Relaxed surfaces of SbSI (Pnma)

Miller indices refer to the conventional cell with roughly a = 8.5 Å, b = 4.1 Å, c = 10.1 Å. A slab's termination, or an adsorbate's site, needn't be the most stable one. Unless it was free, the lattice is the bulk crystal's, which may come from another functional.

A (101) slab (8 I, 8 S and 8 Sb atoms), relaxed in r2SCAN:
24
Lattice="4.0226 0 0 0 12.9752 0 0 0 24.9496" pbc="T T F"
I 3.017 3.533 6.446
I 1.006 9.932 6.545
Sb 3.017 7.737 7.403
S 1.006 0.518 7.552
S 1.006 6.287 8.434
Sb 1.006 2.745 8.641
Sb 3.017 12.497 9.042
S 3.017 8.861 9.583
S 3.017 1.715 10.144
Sb 1.006 7.392 10.654
I 3.017 5.169 11.326
I 1.006 11.703 11.306
I 1.006 2.464 13.623
I 3.017 8.906 13.643
Sb 3.017 0.241 14.296
S 1.006 5.919 14.806
S 1.006 11.748 15.367
Sb 1.006 8.112 15.908
Sb 3.017 4.889 16.308
S 3.017 1.346 16.516
S 3.017 7.115 17.398
Sb 1.006 12.872 17.547
I 3.017 10.677 18.404
I 1.006 4.101 18.504

A (101) slab with CO added as an adsorbate (1 C, 16 I, 1 O, 16 S and 16 Sb atoms), relaxed in r2SCAN with the first 24 atoms held:
50
Lattice="8.0452 0 0 0 12.9752 0 0 0 24.9496" pbc="T T F"
I 3.017 3.533 5.196
I 7.04 3.533 5.196
I 1.006 9.932 5.295
I 5.028 9.932 5.295
Sb 3.017 7.737 6.153
Sb 7.04 7.737 6.153
S 1.006 0.518 6.302
S 5.028 0.518 6.302
S 1.006 6.287 7.184
S 5.028 6.287 7.184
Sb 1.006 2.745 7.391
Sb 5.028 2.745 7.391
Sb 3.017 12.497 7.792
Sb 7.04 12.497 7.792
S 3.017 8.861 8.333
S 7.04 8.861 8.333
S 3.017 1.715 8.894
S 7.04 1.715 8.894
Sb 1.006 7.392 9.404
Sb 5.028 7.392 9.404
I 3.017 5.169 10.076
I 7.04 5.169 10.076
I 1.006 11.703 10.056
I 5.028 11.703 10.056
I 1.007 2.454 12.384
I 5.027 2.458 12.384
I 3.006 8.908 12.382
I 7.029 8.907 12.385
Sb 3.016 0.23 13.06
Sb 7.038 0.238 13.057
S 0.992 5.916 13.542
S 5.016 5.916 13.543
S 1.003 11.738 14.126
S 5.029 11.738 14.126
Sb 0.989 8.107 14.646
Sb 5.013 8.107 14.647
Sb 3.001 4.883 15.046
Sb 7.024 4.884 15.042
S 3.015 1.334 15.279
S 7.039 1.335 15.28
S 3.004 7.109 16.135
S 7.026 7.109 16.134
Sb 1.003 12.854 16.309
Sb 5.026 12.859 16.306
I 0.996 4.102 17.24
I 5.016 4.104 17.239
I 3.016 10.658 17.157
I 7.037 10.664 17.168
O 3.046 12.25 21.989
C 3.124 11.227 22.452

A (101) slab (8 I, 8 S and 8 Sb atoms), relaxed in r2SCAN+D4:
24
Lattice="4.0897 0 0 0 13.4959 0 0 0 25.4141" pbc="T T F"
I 3.067 3.619 7.039
I 1.022 10.408 7.234
Sb 3.067 8.154 7.897
S 1.022 0.586 8
S 1.022 6.618 8.75
Sb 1.022 2.773 9.166
Sb 3.067 13.038 9.422
S 3.067 9.071 10.16
S 3.067 1.688 10.607
Sb 1.022 7.517 11.062
I 3.067 5.256 11.537
I 1.022 12.147 11.616
I 3.067 9.224 13.798
I 1.022 2.619 13.877
Sb 3.067 0.358 14.352
S 1.022 6.187 14.807
S 1.022 12.3 15.254
Sb 1.022 8.333 15.992
Sb 3.067 5.102 16.248
S 3.067 1.257 16.664
S 3.067 7.29 17.414
Sb 1.022 13.217 17.517
I 3.067 10.963 18.18
I 1.022 4.257 18.375

A (101) slab with CO added as an adsorbate (1 C, 16 I, 1 O, 16 S and 16 Sb atoms), relaxed in r2SCAN+D4 with the first 24 atoms held:
50
Lattice="8.1794 0 0 0 13.4959 0 0 0 25.4141" pbc="T T F"
I 3.067 3.619 5.789
I 7.157 3.619 5.789
I 1.022 10.408 5.984
I 5.112 10.408 5.984
Sb 3.067 8.154 6.647
Sb 7.157 8.154 6.647
S 1.022 0.586 6.75
S 5.112 0.586 6.75
S 1.022 6.618 7.5
S 5.112 6.618 7.5
Sb 1.022 2.773 7.916
Sb 5.112 2.773 7.916
Sb 3.067 13.038 8.172
Sb 7.157 13.038 8.172
S 3.067 9.071 8.91
S 7.157 9.071 8.91
S 3.067 1.688 9.357
S 7.157 1.688 9.357
Sb 1.022 7.517 9.812
Sb 5.112 7.517 9.812
I 3.067 5.256 10.287
I 7.157 5.256 10.287
I 1.022 12.147 10.366
I 5.112 12.147 10.366
I 1.02 2.63 12.619
I 5.113 2.63 12.62
I 3.066 9.217 12.557
I 7.156 9.225 12.558
Sb 3.065 0.355 13.095
Sb 7.155 0.379 13.1
S 1.017 6.188 13.568
S 5.114 6.188 13.568
S 1.026 12.313 14.001
S 5.106 12.313 14
Sb 1.017 8.338 14.752
Sb 5.111 8.337 14.753
Sb 3.064 5.1 15.017
Sb 7.153 5.109 14.994
S 3.066 1.269 15.399
S 7.156 1.275 15.41
S 3.066 7.293 16.174
S 7.155 7.29 16.173
Sb 1.031 13.24 16.264
Sb 5.1 13.239 16.264
I 3.067 10.985 16.938
I 7.156 10.981 16.921
I 1.025 4.256 17.139
I 5.107 4.255 17.139
C 3.062 1.23 18.847
O 3.059 1.739 19.851

A (101) slab (16 I, 16 S and 16 Sb atoms), relaxed in HSE06+D4 with the first 24 atoms held:
48
Lattice="8.1794 0 0 0 13.4959 0 0 0 25.4141" pbc="T T F"
I 3.067 3.619 5.789
I 7.157 3.619 5.789
I 1.022 10.408 5.984
I 5.112 10.408 5.984
Sb 3.067 8.154 6.647
Sb 7.157 8.154 6.647
S 1.022 0.586 6.75
S 5.112 0.586 6.75
S 1.022 6.618 7.5
S 5.112 6.618 7.5
Sb 1.022 2.773 7.916
Sb 5.112 2.773 7.916
Sb 3.067 13.038 8.172
Sb 7.157 13.038 8.172
S 3.067 9.071 8.91
S 7.157 9.071 8.91
S 3.067 1.688 9.357
S 7.157 1.688 9.357
Sb 1.022 7.517 9.812
Sb 5.112 7.517 9.812
I 3.067 5.256 10.287
I 7.157 5.256 10.287
I 1.022 12.147 10.366
I 5.112 12.147 10.366
I 3.067 9.259 12.407
I 7.157 9.259 12.407
I 1.022 2.637 12.519
I 5.112 2.637 12.519
Sb 3.067 0.387 12.923
Sb 7.157 0.387 12.923
S 1.022 6.243 13.327
S 5.112 6.243 13.327
S 1.022 12.335 13.775
S 5.112 12.335 13.775
Sb 1.022 8.35 14.56
Sb 5.112 8.35 14.56
Sb 3.067 5.127 14.711
Sb 7.157 5.127 14.711
S 3.067 1.233 15.247
S 7.157 1.233 15.247
S 3.067 7.275 15.927
S 7.157 7.275 15.927
Sb 1.022 13.197 16.04
Sb 5.112 13.197 16.04
I 3.067 10.925 16.578
I 7.157 10.925 16.578
I 1.022 4.262 16.792
I 5.112 4.262 16.792

A (101) slab with CO added as an adsorbate (1 C, 16 I, 1 O, 16 S and 16 Sb atoms), relaxed in HSE06+D4 with the first 24 atoms held:
50
Lattice="8.1794 0 0 0 13.4959 0 0 0 25.4141" pbc="T T F"
I 3.067 3.619 5.789
I 7.157 3.619 5.789
I 1.022 10.408 5.984
I 5.112 10.408 5.984
Sb 3.067 8.154 6.647
Sb 7.157 8.154 6.647
S 1.022 0.586 6.75
S 5.112 0.586 6.75
S 1.022 6.618 7.5
S 5.112 6.618 7.5
Sb 1.022 2.773 7.916
Sb 5.112 2.773 7.916
Sb 3.067 13.038 8.172
Sb 7.157 13.038 8.172
S 3.067 9.071 8.91
S 7.157 9.071 8.91
S 3.067 1.688 9.357
S 7.157 1.688 9.357
Sb 1.022 7.517 9.812
Sb 5.112 7.517 9.812
I 3.067 5.256 10.287
I 7.157 5.256 10.287
I 1.022 12.147 10.366
I 5.112 12.147 10.366
I 3.066 9.231 12.436
I 7.157 9.236 12.437
I 1.014 2.633 12.513
I 5.118 2.633 12.51
Sb 3.064 0.373 12.925
Sb 7.153 0.392 12.93
S 1.025 6.239 13.355
S 5.108 6.239 13.355
S 1.038 12.348 13.804
S 5.093 12.347 13.804
Sb 1.018 8.342 14.594
Sb 5.112 8.342 14.595
Sb 3.064 5.114 14.746
Sb 7.154 5.124 14.718
S 3.07 1.24 15.241
S 7.151 1.243 15.248
S 3.066 7.266 15.959
S 7.156 7.263 15.956
Sb 1.029 13.227 16.065
Sb 5.1 13.222 16.066
I 3.063 10.963 16.643
I 7.159 10.952 16.603
I 1.021 4.242 16.815
I 5.112 4.242 16.815
C 3.074 1.198 18.659
O 3.062 1.703 19.659

A (101) slab (8 I, 8 S and 8 Sb atoms), relaxed in r2SCAN+rVV10:
24
Lattice="4.0855 0 0 0 13.388 0 0 0 25.3132" pbc="T T F"
I 3.064 3.633 7.04
I 1.021 10.343 7.211
Sb 3.064 8.083 7.868
S 1.021 0.604 7.966
S 1.021 6.562 8.737
Sb 1.021 2.779 9.164
Sb 3.064 12.929 9.37
S 3.064 9.026 10.123
S 3.064 1.673 10.587
Sb 1.021 7.487 11.045
I 3.064 5.22 11.512
I 1.021 12.036 11.57
I 3.064 9.174 13.744
I 1.021 2.602 13.801
Sb 3.064 0.336 14.269
S 1.021 6.15 14.726
S 1.021 12.185 15.19
Sb 1.021 8.282 15.944
Sb 3.064 5.044 16.149
S 3.064 1.261 16.576
S 3.064 7.219 17.348
Sb 1.021 13.128 17.446
I 3.064 10.867 18.102
I 1.021 4.19 18.274

A (101) slab with CO added as an adsorbate (1 C, 16 I, 1 O, 16 S and 16 Sb atoms), relaxed in r2SCAN+rVV10 with the first 24 atoms held:
50
Lattice="8.1711 0 0 0 13.388 0 0 0 25.3132" pbc="T T F"
I 3.064 3.633 5.79
I 7.15 3.633 5.79
I 1.021 10.343 5.961
I 5.107 10.343 5.961
Sb 3.064 8.083 6.618
Sb 7.15 8.083 6.618
S 1.021 0.604 6.716
S 5.107 0.604 6.716
S 1.021 6.562 7.487
S 5.107 6.562 7.487
Sb 1.021 2.779 7.914
Sb 5.107 2.779 7.914
Sb 3.064 12.929 8.12
Sb 7.15 12.929 8.12
S 3.064 9.026 8.873
S 7.15 9.026 8.873
S 3.064 1.673 9.337
S 7.15 1.673 9.337
Sb 1.021 7.487 9.795
Sb 5.107 7.487 9.795
I 3.064 5.22 10.262
I 7.15 5.22 10.262
I 1.021 12.036 10.32
I 5.107 12.036 10.32
I 1.02 2.611 12.544
I 5.108 2.61 12.543
I 3.064 9.163 12.506
I 7.15 9.172 12.506
Sb 3.064 0.331 13.013
Sb 7.15 0.355 13.018
S 1.018 6.145 13.492
S 5.111 6.145 13.492
S 1.026 12.194 13.939
S 5.102 12.194 13.937
Sb 1.02 8.282 14.706
Sb 5.11 8.282 14.706
Sb 3.064 5.037 14.924
Sb 7.15 5.045 14.901
S 3.064 1.272 15.309
S 7.149 1.278 15.321
S 3.064 7.219 16.11
S 7.15 7.216 16.111
Sb 1.03 13.149 16.192
Sb 5.095 13.147 16.191
I 7.149 10.882 16.844
I 3.063 10.889 16.862
I 1.027 4.183 17.044
I 5.102 4.185 17.046
C 3.077 1.237 18.75
O 3.088 1.739 19.758

A (101) slab (16 I, 16 S and 16 Sb atoms), relaxed in HSE06+D4 with the first 24 atoms held:
48
Lattice="8.1711 0 0 0 13.388 0 0 0 25.3132" pbc="T T F"
I 3.064 3.633 5.79
I 7.15 3.633 5.79
I 1.021 10.343 5.961
I 5.107 10.343 5.961
Sb 3.064 8.083 6.618
Sb 7.15 8.083 6.618
S 1.021 0.604 6.716
S 5.107 0.604 6.716
S 1.021 6.562 7.487
S 5.107 6.562 7.487
Sb 1.021 2.779 7.914
Sb 5.107 2.779 7.914
Sb 3.064 12.929 8.12
Sb 7.15 12.929 8.12
S 3.064 9.026 8.873
S 7.15 9.026 8.873
S 3.064 1.673 9.337
S 7.15 1.673 9.337
Sb 1.021 7.487 9.795
Sb 5.107 7.487 9.795
I 3.064 5.22 10.262
I 7.15 5.22 10.262
I 1.021 12.036 10.32
I 5.107 12.036 10.32
I 3.064 9.183 12.391
I 7.15 9.183 12.391
I 1.021 2.614 12.481
I 5.107 2.614 12.481
Sb 3.064 0.365 12.886
Sb 7.15 0.365 12.886
S 1.021 6.179 13.322
S 5.107 6.179 13.322
S 1.021 12.22 13.761
S 5.107 12.22 13.761
Sb 1.021 8.288 14.552
Sb 5.107 8.288 14.552
Sb 3.064 5.059 14.704
Sb 7.15 5.059 14.704
S 3.064 1.24 15.2
S 7.15 1.24 15.2
S 3.064 7.212 15.917
S 7.15 7.212 15.917
Sb 1.021 13.112 16.016
Sb 5.107 13.112 16.016
I 3.064 10.846 16.582
I 7.15 10.846 16.582
I 1.021 4.202 16.791
I 5.107 4.202 16.791

A (101) slab with CO added as an adsorbate (1 C, 16 I, 1 O, 16 S and 16 Sb atoms), relaxed in HSE06+D4 with the first 24 atoms held:
50
Lattice="8.1711 0 0 0 13.388 0 0 0 25.3132" pbc="T T F"
I 3.064 3.633 5.79
I 7.15 3.633 5.79
I 1.021 10.343 5.961
I 5.107 10.343 5.961
Sb 3.064 8.083 6.618
Sb 7.15 8.083 6.618
S 1.021 0.604 6.716
S 5.107 0.604 6.716
S 1.021 6.562 7.487
S 5.107 6.562 7.487
Sb 1.021 2.779 7.914
Sb 5.107 2.779 7.914
Sb 3.064 12.929 8.12
Sb 7.15 12.929 8.12
S 3.064 9.026 8.873
S 7.15 9.026 8.873
S 3.064 1.673 9.337
S 7.15 1.673 9.337
Sb 1.021 7.487 9.795
Sb 5.107 7.487 9.795
I 3.064 5.22 10.262
I 7.15 5.22 10.262
I 1.021 12.036 10.32
I 5.107 12.036 10.32
I 3.064 9.168 12.407
I 7.15 9.178 12.407
I 1.02 2.619 12.476
I 5.11 2.619 12.477
Sb 3.066 0.353 12.878
Sb 7.151 0.377 12.884
S 1.017 6.176 13.334
S 5.111 6.176 13.335
S 1.027 12.234 13.774
S 5.103 12.234 13.774
Sb 1.02 8.284 14.568
Sb 5.109 8.284 14.568
Sb 3.064 5.053 14.725
Sb 7.15 5.067 14.7
S 3.066 1.249 15.181
S 7.151 1.251 15.193
S 3.063 7.211 15.933
S 7.15 7.209 15.933
Sb 1.034 13.139 16.027
Sb 5.097 13.138 16.027
I 3.066 10.875 16.616
I 7.152 10.871 16.596
I 1.026 4.192 16.803
I 5.1 4.193 16.802
C 3.067 1.178 18.614
O 3.06 1.694 19.609

A (100) slab (8 I, 8 S and 8 Sb atoms), relaxed in r2SCAN+rVV10:
24
Lattice="4.0855 0 0 0 10.2337 0 0 0 29.8889" pbc="T T F"
S 1.021 5.587 7.132
Sb 3.064 3.878 7.544
I 3.064 8.453 8.351
I 1.021 1.745 8.537
Sb 1.021 6.482 9.452
S 3.064 4.691 9.83
S 1.021 9.748 11.459
Sb 3.064 1.246 11.772
I 3.064 6.873 12.702
I 1.021 3.312 12.875
Sb 1.021 8.945 13.803
S 3.064 0.443 14.116
S 1.021 5.56 15.773
Sb 3.064 3.828 16.086
I 3.064 8.429 17.014
I 1.021 1.756 17.187
Sb 1.021 6.363 18.117
S 3.064 4.631 18.43
S 1.021 9.807 20.059
Sb 3.064 1.365 20.437
I 3.064 6.862 21.352
I 1.021 3.336 21.538
Sb 1.021 8.994 22.345
S 3.064 0.471 22.757

A (301) slab (16 I, 16 S and 16 Sb atoms), relaxed in r2SCAN+rVV10:
48
Lattice="4.0855 0 0 0 31.8914 0 0 0 25.4011" pbc="T T F"
S 1.021 3.996 7.083
Sb 3.064 20.688 7.336
S 1.021 18.928 7.379
I 3.064 7.114 7.465
I 1.021 23.013 7.726
Sb 3.064 2.457 7.951
Sb 1.021 5.488 9.068
I 3.064 16.456 9.31
I 1.021 0.665 9.477
S 3.064 20.486 9.754
S 3.064 3.876 9.921
Sb 1.021 18.659 9.854
S 1.021 25.915 9.909
Sb 3.064 10.702 10.018
S 1.021 8.947 10.226
I 1.021 13 10.321
I 3.064 29.038 10.306
Sb 3.064 24.353 10.744
Sb 1.021 27.379 11.897
I 3.064 6.604 12.233
I 1.021 22.642 12.358
S 3.064 10.66 12.47
Sb 3.064 0.956 12.705
Sb 1.021 8.896 12.696
S 1.021 15.948 12.663
S 3.064 25.795 12.738
S 1.021 31.083 12.931
I 3.064 19.101 13.043
I 1.021 3.247 13.169
Sb 3.064 14.364 13.504
Sb 1.021 17.39 14.657
I 1.021 12.705 15.095
I 3.064 28.743 15.08
S 3.064 0.905 15.175
Sb 1.021 31.041 15.383
S 1.021 5.975 15.48
S 3.064 15.829 15.492
Sb 3.064 23.085 15.547
S 1.021 21.257 15.647
I 3.064 9.186 15.924
I 1.021 25.287 16.091
Sb 3.064 4.364 16.333
Sb 1.021 7.395 17.45
I 3.064 18.73 17.675
I 1.021 2.738 17.936
S 3.064 22.816 18.023
Sb 1.021 21.056 18.065
S 3.064 5.855 18.319

A (201) slab (12 I, 12 S and 12 Sb atoms), relaxed in r2SCAN+rVV10 with the first 15 atoms held:
36
Lattice="4.0855 0 0 0 22.2131 0 0 0 27.0535" pbc="T T F"
I 1.021 15.897 11.317
S 1.021 11.842 11.496
I 1.021 3.341 11.928
S 3.064 6.484 11.96
S 1.021 19.083 13.126
I 3.064 0.014 13.158
S 3.064 13.726 13.59
I 3.064 9.671 13.77
Sb 1.021 12.009 13.97
Sb 3.064 17.614 14.09
Sb 1.021 20.738 14.973
Sb 3.064 4.129 15.093
I 1.021 6.467 15.293
S 1.021 2.412 15.473
S 3.064 19.268 15.937
Sb 3.064 0.789 7.23
I 1.021 3.145 7.297
S 1.021 21.265 7.515
S 1.021 6.3 9.125
I 3.064 9.437 9.169
S 3.064 0.926 9.654
I 3.064 19.094 9.751
Sb 1.021 21.342 10.001
Sb 3.064 4.851 10.12
Sb 1.021 7.983 10.944
Sb 3.064 13.561 11.152
I 1.021 16.153 15.871
S 1.021 9.521 17.124
I 3.064 12.758 17.147
S 3.064 4.32 17.564
I 3.064 0.261 17.846
Sb 1.021 2.599 17.916
Sb 3.064 8.037 18.181
Sb 1.021 11.187 18.892
I 1.021 6.631 19.98
S 3.064 9.774 19.956

A (001) slab (8 I, 8 S and 8 Sb atoms), relaxed in r2SCAN+rVV10:
24
Lattice="4.0855 0 0 0 8.6318 0 0 0 36.3208" pbc="T T F"
I 1.021 8.504 7.22
Sb 3.064 7.61 9.304
S 3.064 1.32 10.058
S 1.021 7.304 11.074
Sb 1.021 1.013 11.814
I 3.064 4.236 12.191
I 3.064 8.606 13.917
Sb 1.021 5.358 14.279
S 1.021 3.019 15.096
S 3.064 5.68 16.01
Sb 3.064 3.337 16.825
I 1.021 0.119 17.43
I 1.021 4.435 18.891
Sb 3.064 7.653 19.496
S 3.064 1.364 20.311
S 1.021 7.335 21.225
Sb 1.021 1.042 22.042
I 3.064 4.29 22.404
I 3.064 8.552 24.13
Sb 1.021 5.329 24.507
S 1.021 2.988 25.246
S 3.064 5.635 26.263
Sb 3.064 3.294 27.017
I 1.021 4.188 29.1

A (102) slab (12 I, 12 S and 12 Sb atoms), relaxed in r2SCAN+rVV10 with the first 21 atoms held:
36
Lattice="4.0855 0 0 0 20.069 0 0 0 31.0391" pbc="T T F"
I 1.021 1.774 11.542
Sb 3.064 4.804 12.752
I 3.064 10.87 12.814
Sb 3.064 19.844 12.771
S 3.064 7.231 13.253
I 3.064 15.384 13.661
S 1.021 18.689 14.097
S 3.064 1.38 14.66
I 1.021 4.684 15.096
S 1.021 12.838 15.504
I 1.021 9.199 15.943
Sb 1.021 0.225 15.986
Sb 1.021 15.265 16.005
Sb 3.064 7.2 17.173
Sb 3.064 12.229 17.153
I 3.064 18.295 17.216
S 3.064 14.657 17.655
I 3.064 2.741 18.063
S 1.021 6.046 18.498
S 3.064 8.805 19.062
I 1.021 12.11 19.497
I 1.021 14.331 7.095
Sb 3.064 12.466 8.399
I 3.064 7.909 9.258
S 1.021 11.261 9.729
S 3.064 14.053 10.274
S 1.021 5.381 11.098
Sb 1.021 7.831 11.54
Sb 1.021 12.852 11.598
S 1.021 0.204 19.861
Sb 1.021 2.596 20.399
Sb 1.021 7.635 20.356
Sb 3.064 19.654 21.553
I 3.064 5.67 21.671
S 3.064 1.988 22.072
I 1.021 19.376 23.801
